Relaxed structures from a DFT study of these cases:
- the reaction Hf(PMe3)* + PMe3(g) → Hf(PMe3)2* at a top Hf atom (originally bonded to already come out onto the surface, 6.3 Å from its site, and has 6 F) on fluorinated monoclinic HfO2(-111), with 18.3 F per nm²
- the reaction Hf(PMe3)2* + 4 F* → Hf vacancy + HfF4(PMe3)2(g) at a top Hf atom (originally bonded to already come out onto the surface, 6.3 Å from its site, and has 6 F) on fluorinated monoclinic HfO2(-111), with 18.3 F per nm²
- the reaction Hf* + 4 F* → Hf vacancy + HfF4(g) at a top Hf atom (originally bonded to already come out onto the surface, 6.3 Å from its site, and has 6 F) on fluorinated monoclinic HfO2(-111), with 18.3 F per nm²
- the reaction Hf* + 4 F* + 2 PMe3(g) → Hf vacancy + HfF4(PMe3)2(g) at a top Hf atom (originally bonded to already come out onto the surface, 6.3 Å from its site, and has 6 F) on fluorinated monoclinic HfO2(-111), with 18.3 F per nm²
- a top Hf atom (originally bonded to already come out onto the surface, 6.3 Å from its site, and has 6 F) carrying 1 PMe3 on fluorinated monoclinic HfO2(-111), with 18.3 F per nm²
- a top Hf atom (originally bonded to already come out onto the surface, 6.3 Å from its site, and has 6 F) carrying 2 PMe3 on fluorinated monoclinic HfO2(-111), with 18.3 F per nm²

They can include metastable forms and reference structures, such as a clean host or a free molecule. Learned potentials proposed many of the starting structures, and made any amorphous part.

A slab (C6F48H18Hf36O48P2), relaxed in r2SCAN+rVV10 with the first 48 atoms held:
158
Lattice="11.8704 0 0 -4.9449 11.0328 0 0 0 30" pbc="T T F"
F 9.338 1.95 6.002
F 3.736 5.632 6
F -1.868 9.308 6
F 6.496 1.331 6.55
F 0.893 5.012 6.549
F 7.156 8.689 6.55
F 2.478 2.904 6.79
F 8.741 6.584 6.793
F 3.136 10.257 6.793
F -0.059 2.375 6.91
F 6.208 6.051 6.912
F 0.603 9.726 6.913
F 7.902 3.656 7.112
F 2.297 7.333 7.113
F -3.308 11.009 7.113
F 10.588 0.273 7.436
F 4.982 3.952 7.436
F -0.624 7.63 7.437
O 4.238 0.622 7.831
Hf 9.644 2.478 7.787
O -1.368 4.301 7.831
Hf 4.039 6.155 7.787
O 4.898 7.978 7.832
Hf -1.566 9.832 7.787
Hf 6.326 0.195 8.047
Hf 0.721 3.875 8.045
Hf 6.986 7.552 8.046
Hf 3.796 2.488 8.232
Hf -1.809 6.166 8.234
Hf 4.457 9.844 8.233
F 8.348 0.873 8.5
F 2.743 4.551 8.499
F -2.862 8.229 8.502
Hf 0.484 0.349 8.714
Hf 6.749 4.027 8.713
Hf 1.143 7.705 8.713
F 1.806 2.053 8.871
O 5.873 2.157 8.941
F 8.072 5.729 8.873
O 0.267 5.835 8.941
F 2.467 9.407 8.875
O 6.533 9.512 8.942
O -0.677 2.062 9.205
O 5.588 5.74 9.205
O -0.017 9.419 9.206
O 8.494 3.226 9.455
O 2.889 6.904 9.455
O -2.716 10.583 9.456
O 3.792 2.912 10.183
O -1.794 6.569 10.183
O 4.486 10.299 10.159
O 6.595 0.198 10.472
O 1.009 3.873 10.525
O 7.269 7.556 10.49
O 0.208 0.256 10.805
O 6.48 3.949 10.812
O 0.88 7.613 10.824
Hf 5.472 1.995 11.103
Hf -0.098 5.66 11.14
Hf 6.162 9.316 11.078
O 4.852 7.781 11.214
O 4.202 0.417 11.251
Hf -0.264 2.309 11.256
O -1.379 4.085 11.302
Hf 5.967 5.997 11.289
Hf 0.361 9.677 11.298
Hf 8.543 3.502 11.517
O 4.023 5.36 11.549
Hf 2.924 7.137 11.499
O -1.578 9.044 11.54
Hf -2.676 10.855 11.5
O 9.664 1.69 11.613
Hf 8.354 0.128 11.686
Hf -2.824 7.454 11.746
Hf 2.773 3.768 11.813
O 1.743 1.835 12.047
O 8.01 5.539 12.011
O 2.426 9.233 11.99
O 7.232 1.91 12.27
O -3.962 9.264 12.312
O 1.646 5.594 12.369
O 5.071 10.158 12.62
O 4.471 2.824 12.684
O -1.143 6.546 12.673
F -0.204 2.607 13.332
O 5.961 6.356 13.337
O 0.431 9.98 13.365
O 8.72 3.662 13.61
O 3.273 7.418 13.585
O -2.289 10.947 13.597
O 8.048 0.046 13.885
O 2.383 3.622 13.939
O -3.248 7.326 13.884
Hf 7.642 5.382 14.096
Hf 2.158 9.165 14.063
O 0.168 0.064 14.16
Hf 1.449 1.659 14.24
F 0.83 7.46 14.319
Hf 7.696 2.116 14.441
O 6.432 3.762 14.478
F -0.022 5.131 14.544
F 6.203 8.716 14.453
Hf -3.525 9.369 14.45
Hf 5.196 10.714 14.536
F 5.664 1.298 14.658
Hf 1.994 5.585 14.695
Hf -1.27 6.835 14.737
Hf 4.497 3.326 14.755
F 9.759 1.604 14.892
O 4.069 5.252 14.903
Hf 4.835 7.08 14.987
O -1.545 8.836 14.952
Hf -0.699 10.66 15.107
F 3.322 1.643 15.236
F 3.932 9.197 15.272
F 9.22 5.487 15.476
F 6.592 6.13 15.738
F 1.184 9.761 15.727
F 0.663 2.231 15.878
F 2.838 7.103 15.939
F -2.917 10.764 15.899
F 7.69 2.048 16.349
F 7.834 8.553 16.305
F 1.802 4.736 16.374
F -0.501 6.814 16.5
F 5.835 10.385 16.488
F 4.785 3.164 16.645
F 5.262 7.861 16.849
F -0.56 10.992 16.97
H -0.941 2.129 17.509
H 1.897 1.666 17.723
H 8.115 5.119 17.656
H 5.296 5.085 17.895
Hf 6.661 9.066 17.998
C 10.834 1.876 18.564
C 1.8 1.301 18.743
C 8.241 5.521 18.66
H -2.721 6.125 18.68
H 9.82 1.52 18.755
H 2.564 0.541 18.912
C 5.368 5.46 18.915
P 0.157 0.571 18.976
F -3.538 9.001 18.962
H 4.46 6.018 19.148
P 6.806 6.551 19.085
H -0.845 2.772 19.157
F 5.244 9.18 19.284
H 1.943 2.135 19.432
H 8.335 4.689 19.36
H 5.45 4.599 19.582
C 0.019 0.39 20.783
C 6.972 6.811 20.878
H 10.899 0.013 21.037
H 7.873 7.395 21.069
H -4.18 10.704 21.124
H 6.109 7.371 21.24
H 0.189 1.346 21.281
H 7.036 5.859 21.407

A slab (C6F48H18Hf36O48P2), relaxed in r2SCAN+rVV10 with the first 48 atoms held:
158
Lattice="11.8704 0 0 -4.9449 11.0328 0 0 0 30" pbc="T T F"
F 9.338 1.95 6.002
F 3.736 5.632 6
F -1.868 9.308 6
F 6.496 1.331 6.55
F 0.893 5.012 6.549
F 7.156 8.689 6.55
F 2.478 2.904 6.79
F 8.741 6.584 6.793
F 3.136 10.257 6.793
F -0.059 2.375 6.91
F 6.208 6.051 6.912
F 0.603 9.726 6.913
F 7.902 3.656 7.112
F 2.297 7.333 7.113
F -3.308 11.009 7.113
F 10.588 0.273 7.436
F 4.982 3.952 7.436
F -0.624 7.63 7.437
O 4.238 0.622 7.831
Hf 9.644 2.478 7.787
O -1.368 4.301 7.831
Hf 4.039 6.155 7.787
O 4.898 7.978 7.832
Hf -1.566 9.832 7.787
Hf 6.326 0.195 8.047
Hf 0.721 3.875 8.045
Hf 6.986 7.552 8.046
Hf 3.796 2.488 8.232
Hf -1.809 6.166 8.234
Hf 4.457 9.844 8.233
F 8.348 0.873 8.5
F 2.743 4.551 8.499
F -2.862 8.229 8.502
Hf 0.484 0.349 8.714
Hf 6.749 4.027 8.713
Hf 1.143 7.705 8.713
F 1.806 2.053 8.871
O 5.873 2.157 8.941
F 8.072 5.729 8.873
O 0.267 5.835 8.941
F 2.467 9.407 8.875
O 6.533 9.512 8.942
O -0.677 2.062 9.205
O 5.588 5.74 9.205
O -0.017 9.419 9.206
O 8.494 3.226 9.455
O 2.889 6.904 9.455
O -2.716 10.583 9.456
O 3.792 2.913 10.183
O -1.794 6.57 10.183
O 4.486 10.3 10.159
O 6.595 0.198 10.472
O 1.01 3.874 10.527
O 7.268 7.556 10.489
O 0.208 0.256 10.805
O 6.48 3.949 10.812
O 0.88 7.613 10.825
Hf 5.472 1.995 11.103
Hf -0.098 5.66 11.141
Hf 6.162 9.315 11.077
O 4.852 7.78 11.212
O 4.202 0.417 11.25
Hf -0.263 2.309 11.258
O -1.38 4.085 11.3
Hf 5.967 5.998 11.288
Hf 0.36 9.676 11.297
Hf 8.543 3.502 11.517
O 4.022 5.36 11.549
Hf 2.924 7.137 11.499
O -1.578 9.044 11.54
Hf -2.676 10.856 11.5
O 9.664 1.691 11.615
Hf 8.353 0.128 11.685
Hf -2.824 7.455 11.746
Hf 2.773 3.766 11.814
O 1.744 1.834 12.047
O 8.009 5.54 12.011
O 2.426 9.234 11.99
O 7.232 1.911 12.27
O -3.962 9.264 12.31
O 1.645 5.594 12.373
O 5.068 10.155 12.619
O 4.471 2.824 12.684
O -1.143 6.547 12.674
F -0.2 2.615 13.331
O 5.962 6.359 13.337
O 0.431 9.979 13.366
O 8.72 3.663 13.609
O 3.272 7.418 13.586
O -2.287 10.947 13.596
O 8.049 0.048 13.885
O 2.384 3.622 13.941
O -3.248 7.328 13.884
O 0.165 0.068 14.144
Hf 7.642 5.383 14.095
Hf 2.159 9.166 14.063
Hf 1.448 1.658 14.245
F 0.828 7.463 14.325
Hf 7.697 2.118 14.441
Hf -3.527 9.372 14.448
O 6.432 3.763 14.475
F -0.022 5.136 14.549
F 6.204 8.719 14.453
Hf 5.196 10.716 14.533
F 5.666 1.299 14.659
Hf 1.995 5.587 14.693
Hf -1.271 6.838 14.74
Hf 4.497 3.327 14.754
F 9.759 1.607 14.89
O 4.07 5.253 14.902
Hf 4.836 7.081 14.987
O -1.548 8.841 14.954
Hf -0.698 10.662 15.101
F 3.324 1.643 15.237
F 3.933 9.198 15.271
F 9.219 5.487 15.475
F 6.593 6.132 15.739
F 1.187 9.769 15.727
F 0.652 2.232 15.877
F 2.839 7.104 15.94
F -2.938 10.778 15.892
F 7.693 2.053 16.349
F 7.838 8.552 16.304
F 1.804 4.735 16.373
F -0.511 6.818 16.506
F 5.843 10.389 16.483
F 4.786 3.164 16.645
F 5.266 7.865 16.846
F -0.575 10.979 16.969
H -0.951 2.137 17.531
H 1.878 1.709 17.723
H 8.11 5.122 17.654
H 5.295 5.086 17.891
Hf 6.666 9.069 17.995
C 10.832 1.872 18.585
C 1.804 1.313 18.733
C 8.232 5.518 18.66
H -2.727 6.116 18.69
H 9.823 1.506 18.778
H 2.575 0.553 18.866
C 5.357 5.472 18.908
P 0.167 0.571 18.976
F -3.535 9 18.962
H 4.45 6.038 19.125
P 6.801 6.555 19.082
H -0.85 2.763 19.186
F 5.246 9.188 19.276
H 1.956 2.128 19.444
H 8.316 4.682 19.357
H 5.427 4.617 19.584
C 0.048 0.375 20.783
C 6.964 6.815 20.876
H 5.988 11.025 21.044
H 7.867 7.394 21.068
H -4.143 10.69 21.11
H 6.103 7.379 21.235
H 0.219 1.329 21.286
H 7.022 5.862 21.405

A slab (C6F48H18Hf36O48P2), relaxed in r2SCAN+rVV10 with the first 48 atoms held:
158
Lattice="11.8704 0 0 -4.9449 11.0328 0 0 0 30" pbc="T T F"
F 9.338 1.95 6.002
F 3.736 5.632 6
F -1.868 9.308 6
F 6.496 1.331 6.55
F 0.893 5.012 6.549
F 7.156 8.689 6.55
F 2.478 2.904 6.79
F 8.741 6.584 6.793
F 3.136 10.257 6.793
F -0.059 2.375 6.91
F 6.208 6.051 6.912
F 0.603 9.726 6.913
F 7.902 3.656 7.112
F 2.297 7.333 7.113
F -3.308 11.009 7.113
F 10.588 0.273 7.436
F 4.982 3.952 7.436
F -0.624 7.63 7.437
O 4.238 0.622 7.831
Hf 9.644 2.478 7.787
O -1.368 4.301 7.831
Hf 4.039 6.155 7.787
O 4.898 7.978 7.832
Hf -1.566 9.832 7.787
Hf 6.326 0.195 8.047
Hf 0.721 3.875 8.045
Hf 6.986 7.552 8.046
Hf 3.796 2.488 8.232
Hf -1.809 6.166 8.234
Hf 4.457 9.844 8.233
F 8.348 0.873 8.5
F 2.743 4.551 8.499
F -2.862 8.229 8.502
Hf 0.484 0.349 8.714
Hf 6.749 4.027 8.713
Hf 1.143 7.705 8.713
F 1.806 2.053 8.871
O 5.873 2.157 8.941
F 8.072 5.729 8.873
O 0.267 5.835 8.941
F 2.467 9.407 8.875
O 6.533 9.512 8.942
O -0.677 2.062 9.205
O 5.588 5.74 9.205
O -0.017 9.419 9.206
O 8.494 3.226 9.455
O 2.889 6.904 9.455
O -2.716 10.583 9.456
O 3.785 2.916 10.191
O -1.797 6.565 10.176
O 4.483 10.298 10.16
O 6.583 0.209 10.472
O 1 3.848 10.506
O 7.279 7.557 10.478
O 0.214 0.257 10.807
O 6.483 3.946 10.812
O 0.869 7.614 10.815
Hf 5.456 2.004 11.112
Hf -0.071 5.642 11.105
Hf 6.156 9.315 11.079
O 4.871 7.772 11.191
O 4.195 0.42 11.277
Hf -0.268 2.302 11.255
O -1.372 4.083 11.328
Hf 5.969 5.989 11.284
Hf 0.361 9.675 11.293
Hf 8.545 3.502 11.519
O 4.042 5.355 11.55
Hf 2.924 7.129 11.502
O -1.586 9.038 11.538
Hf -2.681 10.846 11.505
O 9.649 1.693 11.588
Hf 8.345 0.128 11.682
Hf -2.85 7.461 11.72
Hf 2.764 3.786 11.84
O 8.014 5.542 12.02
O 2.411 9.237 11.961
O 1.749 1.831 12.073
O 7.225 1.915 12.277
O 1.666 5.585 12.282
O -3.979 9.259 12.329
O -1.159 6.541 12.634
O 5.093 10.187 12.621
O 4.458 2.849 12.705
F -0.247 2.487 13.343
O 5.964 6.301 13.349
O 0.434 9.97 13.366
O 3.428 7.536 13.519
O 8.712 3.66 13.625
O -2.301 10.883 13.617
O 8.037 0.027 13.869
O -3.226 7.324 13.878
O 2.329 3.626 13.999
F 0.88 7.412 14.044
Hf 2.19 9.128 14.045
Hf 7.666 5.376 14.12
O 0.19 0.012 14.286
Hf 1.445 1.638 14.254
F -0.048 4.97 14.33
Hf 7.674 2.098 14.437
O 6.429 3.762 14.528
F 6.189 8.7 14.464
Hf -3.52 9.332 14.501
Hf 5.182 10.703 14.549
F 5.66 1.28 14.621
Hf -1.186 6.803 14.599
Hf 4.482 3.343 14.778
F 9.737 1.596 14.873
Hf 4.825 7.042 14.937
O 3.961 5.262 14.978
Hf 1.825 5.467 15.003
O -1.49 8.747 15.025
Hf -0.671 10.628 15.07
F 3.341 1.613 15.191
F 3.909 9.22 15.326
F 9.334 5.536 15.472
F 6.637 6.151 15.726
F 1.163 9.609 15.719
F 0.71 2.206 15.909
F 2.704 7.167 15.856
F -2.764 10.668 15.954
F 0.128 6.52 16.144
F 7.647 1.881 16.335
F 7.705 8.657 16.392
F 5.71 10.443 16.543
F 1.859 4.552 16.63
F 4.743 3.125 16.657
F 5.211 7.768 16.839
F 4.554 0.008 16.919
H -1.345 8.741 17.551
H 2.477 10.399 17.596
Hf 6.405 9.103 18.047
H 2.63 0.62 18.109
H 2.453 7.592 18.052
H 8.349 0.466 18.622
C -1.535 8.589 18.611
C 2.832 10.57 18.612
H -1.733 7.53 18.786
C 2.462 0.272 19.125
C 2.83 7.718 19.066
P 3.885 9.193 19.149
P -2.98 9.562 19.127
F 6.315 10.701 19.139
F 6.538 7.61 19.239
H -0.644 8.89 19.165
H 3.418 6.835 19.324
H 1.959 10.679 19.259
H 1.653 0.851 19.571
H 3.382 0.411 19.696
H 1.987 7.804 19.754
C -3.142 9.176 20.899
C 4.109 9.469 20.934
H -3.382 8.121 21.023
H 4.662 10.396 21.083
H -3.957 9.77 21.315
H 4.686 8.644 21.355
H -2.219 9.411 21.434
H 3.145 9.531 21.442

A slab (C6F48H18Hf36O48P2), relaxed in r2SCAN+rVV10 with the first 48 atoms held:
158
Lattice="11.8704 0 0 -4.9449 11.0328 0 0 0 30" pbc="T T F"
F 9.338 1.95 6.002
F 3.736 5.632 6
F -1.868 9.308 6
F 6.496 1.331 6.55
F 0.893 5.012 6.549
F 7.156 8.689 6.55
F 2.478 2.904 6.79
F 8.741 6.584 6.793
F 3.136 10.257 6.793
F -0.059 2.375 6.91
F 6.208 6.051 6.912
F 0.603 9.726 6.913
F 7.902 3.656 7.112
F 2.297 7.333 7.113
F -3.308 11.009 7.113
F 10.588 0.273 7.436
F 4.982 3.952 7.436
F -0.624 7.63 7.437
O 4.238 0.622 7.831
Hf 9.644 2.478 7.787
O -1.368 4.301 7.831
Hf 4.039 6.155 7.787
O 4.898 7.978 7.832
Hf -1.566 9.832 7.787
Hf 6.326 0.195 8.047
Hf 0.721 3.875 8.045
Hf 6.986 7.552 8.046
Hf 3.796 2.488 8.232
Hf -1.809 6.166 8.234
Hf 4.457 9.844 8.233
F 8.348 0.873 8.5
F 2.743 4.551 8.499
F -2.862 8.229 8.502
Hf 0.484 0.349 8.714
Hf 6.749 4.027 8.713
Hf 1.143 7.705 8.713
F 1.806 2.053 8.871
O 5.873 2.157 8.941
F 8.072 5.729 8.873
O 0.267 5.835 8.941
F 2.467 9.407 8.875
O 6.533 9.512 8.942
O -0.677 2.062 9.205
O 5.588 5.74 9.205
O -0.017 9.419 9.206
O 8.494 3.226 9.455
O 2.889 6.904 9.455
O -2.716 10.583 9.456
O 3.785 2.916 10.19
O -1.797 6.564 10.177
O 4.484 10.297 10.161
O 6.583 0.209 10.471
O 1 3.849 10.507
O 7.278 7.557 10.479
O 0.214 0.257 10.807
O 6.483 3.946 10.812
O 0.869 7.615 10.815
Hf 5.455 2.004 11.111
Hf -0.073 5.643 11.106
Hf 6.156 9.315 11.08
O 4.87 7.773 11.197
O 4.194 0.42 11.276
Hf -0.268 2.303 11.255
O -1.371 4.083 11.331
Hf 5.971 5.989 11.281
Hf 0.36 9.676 11.292
Hf 8.544 3.5 11.52
O 4.041 5.356 11.549
Hf 2.922 7.128 11.501
O -1.586 9.038 11.537
Hf -2.682 10.844 11.507
O 9.65 1.693 11.586
Hf 8.346 0.13 11.682
Hf -2.85 7.461 11.723
Hf 2.763 3.786 11.84
O 8.016 5.54 12.021
O 2.412 9.238 11.96
O 1.748 1.831 12.071
O 7.225 1.915 12.276
O 1.665 5.587 12.283
O -3.979 9.258 12.33
O -1.156 6.544 12.637
O 5.094 10.188 12.624
O 4.457 2.851 12.704
F -0.249 2.483 13.344
O 5.966 6.299 13.343
O 0.432 9.971 13.363
O 3.413 7.529 13.524
O 8.713 3.656 13.626
O -2.302 10.885 13.617
O 8.037 0.027 13.867
O -3.225 7.322 13.88
O 2.328 3.626 13.997
Hf 2.186 9.136 14.042
Hf 7.669 5.372 14.121
F 0.883 7.413 14.055
O 0.191 0.01 14.294
Hf 1.446 1.637 14.251
F -0.044 4.971 14.331
Hf 7.674 2.095 14.442
O 6.43 3.76 14.531
F 6.192 8.697 14.461
Hf -3.52 9.328 14.509
F 5.656 1.282 14.616
Hf -1.186 6.802 14.605
Hf 5.184 10.7 14.553
Hf 4.482 3.341 14.777
F 9.738 1.592 14.879
Hf 4.827 7.038 14.919
O 3.963 5.26 14.969
Hf 1.829 5.475 14.999
O -1.489 8.747 15.029
Hf -0.672 10.629 15.074
F 3.339 1.616 15.191
F 3.909 9.216 15.321
F 9.335 5.531 15.47
F 6.634 6.144 15.722
F 1.159 9.617 15.716
F 0.722 2.201 15.915
F 2.715 7.154 15.887
F -2.757 10.669 15.953
F 0.127 6.516 16.148
F 7.641 1.865 16.335
F 7.716 8.657 16.393
F 1.87 4.556 16.629
F 5.717 10.422 16.551
F 4.727 3.14 16.661
F 5.218 7.765 16.817
F 4.552 0.034 16.916
H -1.47 8.904 17.629
H 2.333 9.024 17.74
H 2.484 0.915 17.887
Hf 6.385 9.075 18.058
H 3.307 6.424 18.256
C -1.643 8.935 18.701
C 2.584 9.357 18.747
H 2.788 10.428 18.719
C 2.276 0.658 18.921
F 6.965 7.551 19.076
H -1.828 7.92 19.058
P -3.108 9.939 19.076
H -0.755 9.345 19.182
F 5.987 10.582 19.207
H 1.424 1.246 19.267
C 3.556 6.701 19.279
P 4.044 8.449 19.334
H 1.728 9.17 19.398
H 3.157 0.888 19.523
H 4.391 6.082 19.61
H 2.687 6.514 19.913
C -3.296 9.725 20.877
H -3.519 8.681 21.098
C 4.149 8.846 21.105
H 4.364 9.909 21.214
H -4.123 10.345 21.223
H -2.382 10.02 21.397
H 4.964 8.278 21.554
H 3.217 8.605 21.619

A molecule (C6F4H18HfP2), relaxed in r2SCAN+rVV10:
31
C6F4H18HfP2
Hf 1.777 -0.817 0.812
F 0.473 -2.275 0.86
F 2.215 1.038 0.367
F 2.309 -0.828 2.659
F 3.189 -1.696 -0.153
P -0.427 0.661 1.772
C 0.069 1.446 3.34
C -1.985 -0.183 2.189
C -0.956 2.091 0.77
H 0.347 0.67 4.053
H -0.731 2.064 3.751
H 0.951 2.061 3.159
H -2.704 0.494 2.655
H -1.768 -1.007 2.869
H -2.422 -0.609 1.285
H -1.433 1.75 -0.149
H -1.658 2.725 1.315
H -0.071 2.669 0.503
P 0.532 -0.712 -1.721
C -1.25 -1.096 -1.78
C 0.695 0.775 -2.761
C 1.251 -2.033 -2.75
H -1.824 -0.288 -1.326
H -1.424 -2.005 -1.205
H -1.595 -1.238 -2.806
H 0.273 0.623 -3.756
H 1.751 1.03 -2.848
H 0.192 1.613 -2.278
H 0.785 -2.073 -3.736
H 1.113 -2.987 -2.24
H 2.322 -1.863 -2.851
